Relaxed surfaces of CaHg2Pd9 (R-3m)

Miller indices refer to the conventional cell with roughly a = 5.3 Å, c = 25.6 Å. A slab's termination, or an adsorbate's site, needn't be the most stable one. Unless it was free, the lattice is the bulk crystal's, which may come from another functional.

A (0001) slab (2 Ca, 4 Hg and 18 Pd atoms), relaxed in r2SCAN with the first 12 atoms held:
24
Lattice="5.2994 0 0 -2.6497 4.5894 0 0 0 31.6899" pbc="T T F"
Pd 0 0 11.847
Ca 2.65 1.53 11.853
Pd 0 3.06 11.859
Pd 0 1.511 14.093
Pd -1.341 3.834 14.093
Pd 1.341 3.834 14.093
Hg 2.65 1.53 15.493
Pd 0 3.06 16.197
Hg 0 0 16.901
Pd 2.65 0.019 18.3
Pd 1.341 2.285 18.3
Pd 3.958 2.285 18.3
Pd 0 0 7.492
Hg 2.65 1.53 8.333
Pd 0 1.546 9.621
Pd -1.31 3.816 9.621
Pd 1.31 3.816 9.621
Ca 0 0 20.311
Pd 2.65 1.53 20.566
Pd 0 3.06 20.552
Pd -1.323 2.295 22.818
Pd 1.323 2.295 22.818
Pd 0 4.588 22.818
Hg 0 0 23.569

A (0001) slab (4 Ca, 8 Hg and 36 Pd atoms), relaxed in r2SCAN with the first 24 atoms held:
48
Lattice="5.2994 0 0 0 9.1788 0 0 0 32.3937" pbc="T T F"
Pd 0 0 12.563
Pd 2.65 1.53 12.551
Ca 0 3.06 12.557
Pd 2.65 4.589 12.563
Pd 0 6.119 12.551
Ca 2.65 7.649 12.557
Pd 1.341 0.774 14.797
Pd 3.958 0.774 14.797
Pd 2.65 3.041 14.797
Pd 1.308 5.364 14.797
Pd 3.991 5.364 14.797
Pd 0 7.63 14.797
Hg 0 3.06 16.197
Hg 2.65 7.649 16.197
Pd 0 0 16.901
Pd 2.65 4.589 16.901
Hg 2.65 1.53 17.604
Hg 0 6.119 17.604
Pd 0 1.549 19.004
Pd 1.308 3.815 19.004
Pd 3.991 3.815 19.004
Pd 2.65 6.138 19.004
Pd 1.341 8.404 19.004
Pd 3.958 8.404 19.004
Hg 0 0.115 7.826
Pd 2.65 0.867 8.046
Pd 0 6.522 8.111
Hg 2.65 7.392 8.805
Hg 0 3.111 9.164
Pd 2.65 3.067 10.172
Pd 1.315 0.792 10.345
Pd 3.985 0.792 10.345
Pd 1.326 5.358 10.268
Pd 3.973 5.358 10.268
Pd 0 7.691 10.407
Ca 2.65 1.53 21.016
Pd 2.65 4.584 21.233
Pd 2.65 7.654 21.241
Pd 0 9.171 21.247
Pd 0 3.064 21.256
Ca 0 6.119 21.318
Pd 2.65 6.116 23.428
Pd 0 1.528 23.514
Pd 1.312 3.859 23.486
Pd 3.987 3.859 23.486
Pd 1.31 8.379 23.486
Pd 3.99 8.379 23.486
Hg 2.65 1.529 24.21

A (10-11) slab (6 Ca, 12 Hg and 54 Pd atoms), relaxed in r2SCAN with the first 26 atoms held:
72
Lattice="9.2099 0 0 3.0492 10.1506 0 0 0 28.5795" pbc="T T F"
Ca 1.525 2.309 12.03
Ca 3.049 7.384 12.03
Pd 7.856 0.407 12.4
Pd 9.381 5.482 12.4
Hg 7.302 3.34 12.661
Hg 8.826 8.415 12.661
Pd 2.535 4.772 13.537
Pd 4.06 9.847 13.537
Pd 3.631 0.275 13.892
Pd 4.403 2.845 13.892
Pd 5.156 5.351 13.892
Pd 5.927 7.92 13.892
Pd 6.13 0.925 14.29
Pd 7.654 6.001 14.29
Pd 8.628 1.575 14.688
Pd 9.381 4.081 14.688
Pd 10.153 6.651 14.688
Pd 10.906 9.157 14.688
Pd 2.038 2.154 15.042
Pd 3.563 7.23 15.042
Hg 6.482 3.586 15.918
Hg 8.007 8.661 15.918
Pd 4.403 1.444 16.18
Pd 5.927 6.519 16.18
Ca 3.049 4.617 16.55
Ca 4.574 9.693 16.55
Pd 9.587 8.513 7.84
Ca 9.001 0.093 7.921
Pd 7.798 2.957 7.887
Hg 5.673 1.083 8.344
Hg 7.096 6.163 8.563
Pd 1.055 2.519 9.141
Pd 2.574 7.499 9.173
Pd 2.83 0.566 9.288
Pd 3.637 3.016 9.322
Pd 4.428 5.628 9.344
Pd 5.138 8.143 9.265
Pd 7.668 8.833 9.652
Pd 6.123 3.644 9.847
Pd 8.613 4.356 10.142
Pd 9.356 6.885 10.136
Pd 7.921 1.783 10.241
Pd 10.165 9.405 10.241
Pd 2.021 4.943 10.37
Pd 3.62 9.96 10.602
Hg 4.875 1.309 11.42
Hg 6.364 6.367 11.51
Pd 4.328 4.22 11.643
Pd 5.987 9.268 11.615
Pd 10.98 7.782 16.936
Pd 9.321 2.733 16.965
Hg 8.945 5.634 17.069
Hg 7.384 0.542 17.159
Pd 2.479 2.041 17.978
Pd 4.078 7.058 18.209
Pd 4.338 0.068 18.339
Pd 5.143 2.596 18.339
Pd 5.953 5.117 18.443
Pd 6.696 7.645 18.437
Pd 9.185 8.357 18.733
Pd 7.64 3.168 18.927
Pd 10.88 6.373 19.235
Pd 9.429 1.285 19.292
Pd 10.17 3.858 19.314
Pd 11.671 8.985 19.258
Pd 3.525 4.502 19.406
Pd 5.044 9.482 19.439
Hg 8.213 5.838 20.016
Hg 6.586 0.768 20.235
Ca 3.259 1.757 20.659
Pd 5.721 3.488 20.739
Pd 7.51 9.044 20.693

A (01-12) slab (3 Ca, 6 Hg and 27 Pd atoms), relaxed in r2SCAN with the first 12 atoms held:
36
Lattice="5.2994 0 0 0 9.2099 0 0 0 27.2442" pbc="T T F"
Pd 2.65 1.556 11.839
Ca 0 6.161 11.839
Pd 2.65 8.267 12.601
Hg 0 0.384 13.048
Pd 1.308 3.283 13.268
Pd 3.991 3.283 13.268
Pd 2.65 5.647 13.28
Pd 0 5.15 14.727
Pd 1.341 7.514 14.738
Pd 3.958 7.514 14.738
Hg 2.65 1.203 14.958
Pd 0 2.53 15.405
Ca 2.65 7.701 7.837
Pd 0 9.181 7.768
Pd 0 2.483 8.286
Hg 2.65 2.057 8.71
Pd 1.33 4.742 8.856
Pd 3.97 4.742 8.856
Pd 0 6.973 9.161
Pd 1.302 9.119 10.227
Pd 3.997 9.119 10.227
Pd 2.65 6.674 10.422
Hg 0 2.729 10.89
Pd 2.65 4.07 11.045
Ca 2.65 4.538 16.085
Pd 0 0.058 16.207
Pd 0 6.637 16.914
Hg 2.65 7.801 17.102
Pd 1.349 1.82 17.737
Pd 3.95 1.82 17.737
Pd 0 4.161 18.066
Pd 2.65 4.007 18.755
Hg 0 8.836 19.086
Pd 1.34 6.34 19.169
Pd 3.959 6.34 19.169
Pd 2.65 9.11 19.353

A (02-21) slab (5 Ca, 10 Hg and 45 Pd atoms), relaxed in r2SCAN with the first 19 atoms held:
60
Lattice="5.2994 0 0 -2.6497 17.4409 0 0 0 26.0688" pbc="T T F"
Pd -1.308 10.55 11.126
Pd 1.308 10.55 11.126
Pd 0 1.827 11.154
Hg 2.65 3.223 11.258
Pd 2.65 8.257 11.701
Pd 2.65 12.578 12.082
Pd 2.65 16.898 12.462
Hg 0 4.491 12.905
Pd 2.65 5.887 13.009
Pd -1.308 14.605 13.038
Pd 1.308 14.605 13.038
Ca 0 8.117 13.225
Pd 1.308 1.628 13.412
Pd 3.991 1.628 13.412
Pd 2.65 10.346 13.44
Hg 0 11.742 13.544
Pd 0 16.776 13.987
Pd 2.65 3.656 14.368
Pd 2.65 7.976 14.748
Pd 0 16.921 8.285
Pd -0.002 6.564 8.408
Pd -0.003 9.559 8.402
Pd -1.316 14.591 8.446
Pd 1.317 14.591 8.446
Hg 2.65 4.536 8.488
Pd 0.001 12.129 8.684
Pd 1.36 1.81 8.862
Pd 3.939 1.81 8.862
Ca 2.648 8.265 8.856
Pd 2.65 16.945 8.974
Hg 2.651 12.114 9.08
Pd 0 4.013 9.463
Pd 0 8.238 10.559
Pd 1.335 5.936 10.718
Pd 3.964 5.935 10.719
Pd 2.65 14.872 10.712
Hg 0 13.632 10.84
Ca 0 17.106 11.006
Hg 2.65 13.102 15.208
Pd 0 14.525 15.34
Pd 1.307 5.681 15.513
Pd 3.995 5.68 15.511
Ca 2.65 16.599 15.463
Hg 0 2.626 15.615
Pd 2.65 1.338 15.738
Pd -1.33 10.21 15.701
Pd 1.33 10.211 15.701
Pd 0 7.895 16.216
Pd 0 12.293 16.705
Hg 2.65 4.049 17.417
Ca 2.65 8.014 17.526
Pd 0 16.746 17.54
Pd 0.001 4.353 17.607
Pd -1.358 14.414 17.621
Pd 1.359 14.413 17.621
Hg 2.65 11.632 17.949
Pd 1.302 1.667 17.992
Pd 3.998 1.667 17.991
Pd 0 9.99 18.03
Pd 2.65 16.751 18.188
